Relaxed point defects in VCrO5 (P4/n)

Each is one defect in a periodic cell, named by the atoms that it adds and removes. Nearby atoms may have rearranged, and its site needn't be the most stable one. Unless it was free, the lattice is the bulk crystal's, which may come from another functional.

One O vacancy (Cr16O79V16, net moment 2 μB), relaxed in r2SCAN+U:
111
Lattice="0 -12.3504 0 -12.3504 0 0 18.5256 18.5256 -9.2396" pbc="T T T"
V 13.898 10.816 -9.21
V 10.816 13.89 -9.21
V 16.973 13.898 -9.21
V 13.89 16.973 -9.21
Cr 7.719 7.719 -8.683
O 7.337 5.884 -8.37
O 9.554 7.337 -8.37
O 5.884 8.101 -8.37
O 8.101 9.554 -8.37
O 15.603 7.348 -8.279
O 12.185 8.09 -8.279
O 7.348 12.185 -8.279
O 8.09 15.603 -8.279
O 13.519 5.96 -8.22
O 14.27 9.478 -8.22
O 13.53 12.152 -8.21
O 9.478 13.519 -8.22
O 15.636 13.53 -8.21
O 5.96 14.27 -8.22
O 12.152 14.258 -8.21
O 14.258 15.636 -8.21
Cr 13.894 7.719 -7.742
Cr 7.719 13.894 -7.742
Cr 13.894 13.894 -7.715
O 4.594 4.608 -7.614
O 10.83 4.594 -7.614
O 4.608 10.844 -7.614
O 10.844 10.83 -7.614
O 1.544 1.544 -6.165
O 7.719 1.544 -6.191
O 1.544 7.719 -6.191
Cr 4.623 4.624 -6.069
Cr 10.814 4.623 -6.069
Cr 4.624 10.815 -6.069
Cr 10.815 10.814 -6.069
O 2.874 -1.175 -5.555
O -1.175 0.213 -5.555
O 4.262 2.874 -5.555
O 0.213 4.262 -5.555
O 6.373 4.267 -5.607
O 9.056 4.985 -5.619
O 4.985 6.382 -5.619
O 11.171 6.373 -5.607
O 4.267 9.065 -5.607
O 10.453 9.056 -5.619
O 6.382 10.453 -5.619
O 9.065 11.171 -5.607
O 4.971 0.204 -5.538
O 10.467 2.884 -5.538
O 2.884 4.971 -5.538
O 0.204 10.467 -5.538
V 1.545 -1.522 -4.554
V 7.718 -1.535 -4.622
V -1.522 1.542 -4.554
V 4.61 1.545 -4.554
V 1.542 4.61 -4.554
V 7.72 4.623 -4.622
V -1.535 7.72 -4.622
V 4.623 7.718 -4.622
O -2.89 -4.977 -3.644
O 3.282 -4.99 -3.626
O -0.194 -4.273 -3.626
O 5.978 -4.286 -3.644
O -4.286 -2.89 -3.644
O 1.908 -2.872 -3.586
O -4.99 -0.194 -3.626
O -2.872 1.18 -3.586
O 5.959 1.908 -3.586
O -4.273 3.282 -3.626
O -4.977 5.978 -3.644
O 1.18 5.959 -3.586
O 1.195 -0.173 -3.531
O 3.261 1.195 -3.531
O -0.173 1.893 -3.531
O 1.893 3.261 -3.531
Cr -4.631 -4.631 -3.128
Cr 1.544 -4.631 -3.122
O -1.609 -1.584 -3.058
O 4.671 -1.609 -3.058
Cr -4.631 1.544 -3.122
O -1.584 4.696 -3.058
O 4.696 4.671 -3.058
Cr 1.544 1.544 -3.011
O -4.631 -4.631 -1.582
O 1.544 -4.631 -1.576
O -4.631 1.544 -1.576
Cr -7.698 -7.7 -1.508
Cr -1.563 -7.698 -1.508
Cr -7.7 -1.565 -1.508
Cr -1.565 -1.563 -1.508
O 1.544 1.544 -1.398
O -1.957 -9.454 -1.08
O -8.066 -9.444 -1.052
O 0.182 -8.066 -1.052
O -9.454 -7.306 -1.08
O 0.191 -1.957 -1.08
O -9.444 -1.197 -1.052
O -7.306 0.191 -1.08
O -1.197 0.182 -1.052
O -5.962 -8.074 -0.969
O -3.295 -7.333 -0.967
O -7.333 -5.968 -0.967
O -1.189 -5.962 -0.969
O -8.074 -3.301 -0.969
O -1.93 -3.295 -0.967
O -5.968 -1.93 -0.967
O -3.301 -1.189 -0.969
V -7.644 -10.805 -0.085
V -1.619 -10.808 -0.085
V -10.808 -7.644 -0.085
V -10.805 -1.619 -0.085
